Relaxed surfaces of YNi4As2 (P42/mnm)

Miller indices refer to the conventional cell with roughly a = 7.2 Å, c = 3.8 Å. A slab's termination, or an adsorbate's site, needn't be the most stable one. Unless it was free, the lattice is the bulk crystal's, which may come from another functional.

A (211) slab (20 As, 40 Ni and 10 Y atoms), relaxed in r2SCAN:
70
Lattice="8.1236 0 0 -3.4231 9.7973 0 0 0 26.6634" pbc="T T F"
As 4.15 1.746 7.723
As 0.006 1.453 7.916
Ni 1.892 9.525 7.946
Ni 3.179 7.233 8.248
Ni 1.998 2.641 8.373
Y 4.652 4.49 8.404
Y -1.111 9.473 8.428
As 0.971 7.487 8.524
Ni 1.577 5.238 8.588
Ni -0.288 3.655 8.665
Ni -0.815 6.078 8.846
As 5.312 7.281 9.027
Ni 6.113 1.728 9.14
Ni 4.033 9.374 9.24
Ni 3.771 1.92 10.111
As 2.478 3.921 10.249
Ni 1.591 9.45 10.3
As 6.439 3.631 10.503
Ni 0.31 4.945 10.742
Y 2.948 6.757 10.846
Ni -0.054 7.514 10.789
Y 0.624 1.832 10.869
Ni 6.008 5.929 10.924
Ni -2.483 8.439 11.115
As 2.891 0.007 11.262
Ni 4.39 3.976 11.588
As 3.571 9.502 11.584
Ni 5.7 1.701 11.703
Ni 1.997 4.172 12.539
Ni 3.287 1.917 12.648
As 0.732 6.199 12.659
As 4.786 5.879 12.952
Ni -1.362 7.221 13.047
Y -1.073 4.063 13.332
Y 1.277 8.961 13.332
Ni -1.796 9.757 13.271
Ni 4.351 8.166 13.393
Ni 7.34 0.905 13.616
As 1.192 2.247 13.711
As 5.246 1.927 14.005
Ni 2.69 6.208 14.015
Ni 3.981 3.953 14.125
Ni 0.278 6.425 14.96
Ni 1.588 4.149 15.075
As -1.016 8.42 15.079
As 3.087 8.119 15.401
Ni -3.086 9.484 15.548
Ni -0.031 2.196 15.74
Y 3.03 1.368 15.817
Y 5.354 6.294 15.794
Ni 6.032 0.611 15.875
Ni 5.668 3.181 15.921
As -0.462 4.494 16.161
As 3.5 4.204 16.414
Ni 0.964 8.472 16.363
Ni 2.207 6.206 16.552
Ni -1.478 8.549 17.423
Ni -0.135 6.398 17.524
As 0.665 0.844 17.636
Ni 6.793 2.048 17.818
Ni 6.266 4.47 17.999
As 5.007 0.638 18.14
Ni 4.4 2.888 18.075
Y 3.666 8.45 18.236
Y 1.325 3.636 18.259
Ni 3.979 5.485 18.291
Ni 2.798 0.892 18.415
As -2.151 6.672 18.747
Ni 0.662 8.398 18.718
As 1.828 6.379 18.94

A (221) slab (20 As, 40 Ni and 10 Y atoms), relaxed in r2SCAN with the first 28 atoms held:
70
Lattice="10.2067 0 0 5.1034 9.0366 0 0 0 25.5662" pbc="T T F"
Ni 2.892 2.331 10.847
Ni 7.315 2.331 10.847
Y 5.103 4.616 10.809
As 7.974 4.616 10.809
As 12.44 4.616 10.809
Ni 7.315 6.901 10.771
Ni 13.099 6.901 10.771
Ni 8.885 8.942 11.09
Ni 11.528 8.942 11.09
As 5.103 1.816 11.599
Y 10.207 6.155 11.862
As 10.207 1.456 12.125
Ni 8.885 3.367 12.634
Ni 11.528 3.367 12.634
Ni 2.211 0.942 12.877
Ni 7.995 0.942 12.877
Y 5.103 7.693 12.915
As 7.974 7.693 12.915
As 12.44 7.693 12.915
Ni 7.315 5.408 12.952
Ni 13.099 5.408 12.952
Ni 3.782 2.983 13.195
Ni 6.425 2.983 13.195
As 5.103 4.893 13.705
Y 5.103 0.195 13.967
As 10.207 4.534 14.23
Ni 8.885 6.444 14.739
Ni 11.528 6.444 14.739
As 5.103 4.509 7.778
Y 5.103 8.888 7.799
As 2.223 1.582 8.548
As 7.984 1.582 8.548
Ni 3.786 6.29 8.584
Ni 6.421 6.29 8.584
Y 5.103 1.623 8.709
Ni 3.057 3.859 8.766
Ni 7.15 3.859 8.766
Ni 7.918 8.323 8.849
Ni 12.495 8.323 8.849
Ni 8.848 5.939 9.117
Ni 11.566 5.939 9.117
As 10.207 7.798 9.214
Y 10.207 3.144 9.632
As 5.103 7.444 10.113
Ni 1.322 0.348 10.501
Ni 8.885 0.348 10.501
Y 10.207 1.681 15.032
As 2.877 1.775 14.996
As 7.329 1.775 14.996
Ni 8.003 4.052 14.955
Ni 12.41 4.052 14.955
Ni 7.211 8.465 14.97
Ni 13.202 8.465 14.97
Ni 3.77 6.014 15.296
Ni 6.437 6.014 15.296
As 5.103 7.757 16.031
Y 5.103 3.275 16.223
Ni 3.752 0.443 16.635
Ni 6.455 0.443 16.635
As 10.207 7.613 16.597
Ni 7.94 7.111 16.908
Ni 12.473 7.111 16.908
Ni 2.018 2.554 17.015
Ni 8.188 2.554 17.015
Y 10.207 4.756 17.143
Ni 1.34 0.186 17.159
Ni 8.867 0.186 17.159
As 2.846 4.819 17.161
As 7.361 4.819 17.161
As 10.207 1.896 18.057

A (110) slab (12 As, 24 Ni and 6 Y atoms), relaxed in r2SCAN with the first 14 atoms held:
42
Lattice="3.7288 0 0 0 10.2067 0 0 0 29.2885" pbc="T T F"
Y 1.864 0 12.753
As 1.864 2.87 12.753
Y 0 5.103 12.753
As 1.864 7.336 12.753
Ni 0 2.211 14.075
Ni 0 7.995 14.075
As 0 0 14.986
Ni 1.864 3.782 14.965
Ni 1.864 6.425 14.965
Ni 1.864 1.322 15.645
As 0 5.103 15.624
Ni 1.864 8.885 15.645
Ni 0 2.892 16.535
Ni 0 7.315 16.535
As 1.864 2.269 7.553
As 1.864 7.938 7.553
Y 0 0 7.725
Y 1.864 5.103 7.831
Ni 0 2.855 8.924
Ni 0 7.352 8.924
Ni 1.864 1.322 9.82
Ni 1.864 8.885 9.82
As 0 5.103 9.905
As 0 0 10.538
Ni 1.864 3.743 10.495
Ni 1.864 6.464 10.495
Ni 0 2.212 11.443
Ni 0 7.994 11.443
As 1.864 2.224 17.845
As 1.864 7.982 17.845
Y 0 0 17.906
Y 1.864 5.103 17.928
Ni 0 3.018 19.086
Ni 0 7.189 19.086
Ni 1.864 1.282 20.048
Ni 1.864 8.925 20.048
Ni 1.864 3.76 20.57
As 0 5.103 20.564
Ni 1.864 6.447 20.57
As 0 0 20.93
Ni 0 2.26 21.306
Ni 0 7.947 21.306

A (201) slab (16 As, 32 Ni and 8 Y atoms), relaxed in r2SCAN:
56
Lattice="7.2173 0 0 0 10.3781 0 0 0 25.3732" pbc="T T F"
As 5.713 2.952 7.928
Ni 6.192 0.677 8.054
Ni 6.72 8.477 8.089
Y 7.095 5.508 8.198
As 1.715 7.907 8.185
Ni 0.593 2.254 8.826
Ni 1.101 10.182 8.797
Ni 4.281 4.501 9.102
Ni 4.749 7.121 9.12
As 4.976 9.431 9.13
Y 3.562 1.552 9.339
As 2.012 4.01 9.412
Ni 2.46 6.3 9.796
Ni 2.933 8.783 9.966
Ni 6.124 3.272 10.343
Ni 6.622 0.717 10.398
As 5.641 5.596 10.619
Y 7.193 8.097 10.729
As 1.645 0.131 10.988
Ni 1.164 2.462 11.195
Ni 0.647 4.968 11.209
Ni 4.719 9.769 11.51
Ni 4.206 7.252 11.595
As 5.138 1.731 11.867
Y 3.553 4.176 11.987
As 2 6.621 12.168
Ni 2.504 8.924 12.509
Ni 2.995 1.137 12.573
Ni 6.603 3.392 12.8
Ni 6.113 5.983 12.865
As 5.609 8.286 13.206
Y 7.161 0.353 13.386
As 1.53 2.798 13.506
Ni 0.598 7.655 13.779
Ni 1.111 5.138 13.863
Ni 4.773 2.067 14.178
Ni 4.255 9.939 14.164
As 5.254 4.398 14.386
Y 3.585 6.81 14.644
As 2.032 9.311 14.754
Ni 2.516 1.257 15.03
Ni 3.013 3.813 14.976
Ni 6.542 6.124 15.407
Ni 6.068 8.607 15.577
As 5.621 0.519 15.961
Y 7.171 2.977 16.034
As 1.368 5.476 16.243
Ni 0.672 0.028 16.271
Ni 1.14 7.786 16.254
Ni 4.202 2.275 16.547
Ni 4.71 4.725 16.577
As 5.323 7 17.188
Y 3.486 9.4 17.175
Ni 2.584 3.852 17.319
Ni 3.111 6.43 17.284
As 2.105 1.577 17.446

A (210) slab (32 As, 64 Ni and 16 Y atoms), relaxed in r2SCAN:
112
Lattice="7.4576 0 0 0 16.1383 0 0 0 28.2106" pbc="T T F"
Y 1.864 14.344 7.848
Ni 1.864 7.824 8.136
Ni 5.593 7.809 8.133
As 1.864 0.991 8.426
As 3.732 9.062 8.361
As 7.454 9.062 8.361
Ni 0.036 11.961 8.509
Ni 3.692 11.961 8.509
As 5.593 0.968 8.633
Ni 1.864 10.346 8.743
Ni 5.593 10.339 8.765
Ni 0.003 6.618 9.104
Ni 3.725 6.618 9.104
Y 0.004 3.132 9.257
Y 3.725 3.132 9.257
Ni 0.029 0.1 9.639
Ni 3.7 0.1 9.639
As 5.593 5.344 9.642
As 1.864 5.343 9.654
As 3.826 13.881 9.719
As 7.361 13.881 9.719
Ni 1.864 12.418 10.065
Ni 5.593 12.382 10.072
Ni 0.007 10.483 10.4
Ni 3.722 10.483 10.4
Y 1.864 8.07 10.835
Y 5.593 8.069 10.832
Ni 1.864 14.883 10.788
Ni 5.593 14.939 10.833
Ni 1.864 1.286 10.914
Ni 5.593 1.302 10.964
Ni 3.733 5.517 11.364
Ni 7.454 5.517 11.364
Ni 1.864 3.812 11.67
Ni 5.593 3.815 11.689
As 1.864 10.794 11.843
As 5.593 10.787 11.843
As 0.008 2.338 11.983
As 3.72 2.338 11.983
Ni 0.002 16.083 12.202
Ni 3.727 16.083 12.202
Y 0.002 12.928 12.497
Y 3.727 12.928 12.497
Ni 3.73 9.729 12.849
Ni 7.457 9.729 12.849
As 0 7.327 12.969
As 3.729 7.327 12.969
Ni 1.864 5.878 13.136
Ni 5.593 5.875 13.141
As 1.864 15.032 13.212
As 5.593 15.033 13.225
Ni 0.001 4.142 13.512
Ni 3.728 4.142 13.512
Ni 1.864 8.4 13.999
Ni 5.593 8.396 14.002
Y 1.864 1.607 14.099
Y 5.593 1.62 14.112
Ni 1.864 10.97 14.208
Ni 5.593 10.966 14.212
Ni 3.73 15.224 14.699
Ni 7.457 15.224 14.699
As 1.864 4.333 14.985
As 5.593 4.334 14.998
Ni 1.864 13.491 15.069
Ni 5.593 13.488 15.075
As 0 12.039 15.242
As 3.728 12.039 15.242
Ni 0.001 9.637 15.362
Ni 3.728 9.637 15.362
Y 3.731 6.438 15.714
Y 7.456 6.438 15.714
Ni 3.731 3.283 16.008
Ni 7.455 3.283 16.008
As 3.737 0.89 16.228
As 7.449 0.89 16.228
As 1.864 8.579 16.368
As 5.593 8.572 16.368
Ni 1.864 15.551 16.522
Ni 5.593 15.554 16.541
Ni 0.004 13.849 16.846
Ni 3.725 13.849 16.846
Ni 1.864 1.926 17.247
Ni 5.593 1.941 17.297
Ni 1.864 4.427 17.378
Ni 5.593 4.483 17.422
Y 1.864 11.297 17.379
Y 5.593 11.296 17.375
Ni 3.736 8.883 17.81
Ni 7.451 8.883 17.81
Ni 5.593 6.948 18.146
Ni 1.864 6.984 18.139
As 0.097 5.485 18.491
As 3.632 5.485 18.491
Ni 3.757 3.128 18.572
Ni 7.429 3.128 18.572
As 1.864 14.022 18.569
As 5.593 14.023 18.557
Y 3.733 0.096 18.953
Y 7.454 0.096 18.953
Ni 3.732 12.748 19.107
Ni 7.454 12.748 19.107
Ni 1.864 9.027 19.446
Ni 5.593 9.02 19.467
As 1.864 2.26 19.577
Ni 3.765 7.405 19.702
Ni 7.421 7.405 19.702
As 5.593 2.236 19.785
As 0.003 10.304 19.85
As 3.725 10.304 19.85
Ni 5.593 11.542 20.074
Ni 1.864 11.557 20.078
Y 5.593 5.022 20.362
